Relaxed surfaces of SnMgI4 (P-31m)

Miller indices refer to the conventional cell with roughly a = 7.5 Å, c = 13.9 Å. A slab's termination, or an adsorbate's site, needn't be the most stable one. Unless it was free, the lattice is the bulk crystal's, which may come from another functional.

A (0001) slab (12 I, 3 Mg and 3 Sn atoms), relaxed in r2SCAN+rVV10 with the first 6 atoms held:
18
Lattice="7.5221 0 0 -3.761 6.5143 0 0 0 24.7094" pbc="T T F"
I 2.687 0 10.536
I -1.344 2.327 10.536
I 2.418 4.187 10.536
I 5.191 0 13.96
I 1.165 2.018 13.96
I -2.596 4.496 13.96
I 4.835 0 7.16
I 1.344 2.327 7.16
I -2.418 4.187 7.16
Sn 0 0 8.848
Mg 3.761 2.171 8.848
Mg 0 4.343 8.848
Mg 0 0 15.755
Sn 3.761 2.171 15.755
Sn 0 4.343 15.755
I 2.331 0 17.549
I -1.165 2.018 17.549
I 2.596 4.496 17.549

A (2-1-12) slab (48 I, 12 Mg and 12 Sn atoms), relaxed in r2SCAN+rVV10:
72
Lattice="13.0287 0 0 0 15.7291 0 0 0 25.0253" pbc="T T F"
I 4.517 6.312 7.247
I 8.512 6.312 7.247
I 0 6.555 7.202
I 2.354 14.041 7.173
I 10.675 14.041 7.173
Sn 2.176 4.4 7.37
Sn 10.853 4.4 7.37
I 6.514 14.09 7.393
Sn 0 12.117 7.477
I 4.574 2.217 7.737
I 8.455 2.217 7.737
I 6.514 10.225 7.756
I 0 1.955 7.866
Mg 6.514 4.428 7.912
I 2.508 10.02 8.024
I 10.521 10.02 8.024
Mg 4.415 12.297 7.991
Mg 8.614 12.297 7.991
I 2.035 4.584 10.36
I 10.993 4.584 10.36
I 0 12.353 10.469
Mg 0 2.371 10.658
I 6.514 4.758 10.714
Sn 4.359 2.416 10.842
Sn 8.669 2.416 10.842
I 4.196 12.507 10.802
I 8.833 12.507 10.802
Mg 2.209 10.315 10.851
Mg 10.819 10.315 10.851
I 2.053 0.316 11.003
I 10.975 0.316 11.003
I 0 8.364 10.953
Sn 6.514 10.321 10.951
I 4.249 8.187 11.272
I 8.779 8.187 11.272
I 6.514 0.176 11.467
I 0 2.962 13.558
I 2.265 10.68 13.753
I 10.764 10.68 13.753
I 4.461 2.822 14.022
I 8.568 2.822 14.022
Sn 0 8.546 14.074
I 6.514 10.503 14.072
Sn 2.155 0.723 14.183
Sn 10.874 0.723 14.183
I 2.319 6.361 14.223
I 10.71 6.361 14.223
Mg 4.305 8.552 14.174
Mg 8.724 8.552 14.174
I 0 14.109 14.312
Mg 6.514 0.767 14.368
I 6.514 6.514 14.556
I 4.479 14.283 14.665
I 8.55 14.283 14.665
Mg 2.1 6.57 17.035
Mg 10.929 6.57 17.035
I 4.006 8.848 17.002
I 9.022 8.848 17.002
Mg 0 14.44 17.114
I 6.514 1.184 17.16
I 1.941 0.921 17.288
I 11.088 0.921 17.288
I 0 8.642 17.269
Sn 6.514 6.75 17.548
I 0 4.778 17.633
Sn 4.338 14.468 17.655
Sn 8.69 14.468 17.655
I 6.514 12.313 17.823
I 1.998 12.556 17.778
I 11.031 12.556 17.778
I 4.161 4.827 17.852
I 8.868 4.827 17.852

A (0001) slab (24 I, 6 Mg and 6 Sn atoms), relaxed in r2SCAN+rVV10 with the first 18 atoms held:
36
Lattice="7.5221 0 0 -3.761 6.5143 0 0 0 38.5232" pbc="T T F"
I 5.191 0 13.96
I 1.165 2.018 13.96
I -2.596 4.496 13.96
Mg 0 0 15.755
Sn 3.761 2.171 15.755
Sn 0 4.343 15.755
I 2.331 0 17.549
I -1.165 2.018 17.549
I 2.596 4.496 17.549
I 4.835 0 20.974
I 1.344 2.327 20.974
I -2.418 4.187 20.974
Sn 0 0 22.662
Mg 3.761 2.171 22.662
Mg 0 4.343 22.662
I 2.687 0 24.349
I -1.344 2.327 24.349
I 2.418 4.187 24.349
I 4.835 0 7.16
I 1.344 2.327 7.16
I -2.418 4.187 7.16
Sn 0 0 8.848
Mg 3.761 2.171 8.848
Mg 0 4.343 8.848
I 2.687 0 10.536
I -1.344 2.327 10.536
I 2.418 4.187 10.536
I 5.191 0 27.774
I 1.165 2.018 27.774
I -2.596 4.496 27.774
Mg 0 0 29.569
Sn 3.761 2.171 29.569
Sn 0 4.343 29.569
I 2.331 0 31.363
I -1.165 2.018 31.363
I 2.596 4.496 31.363
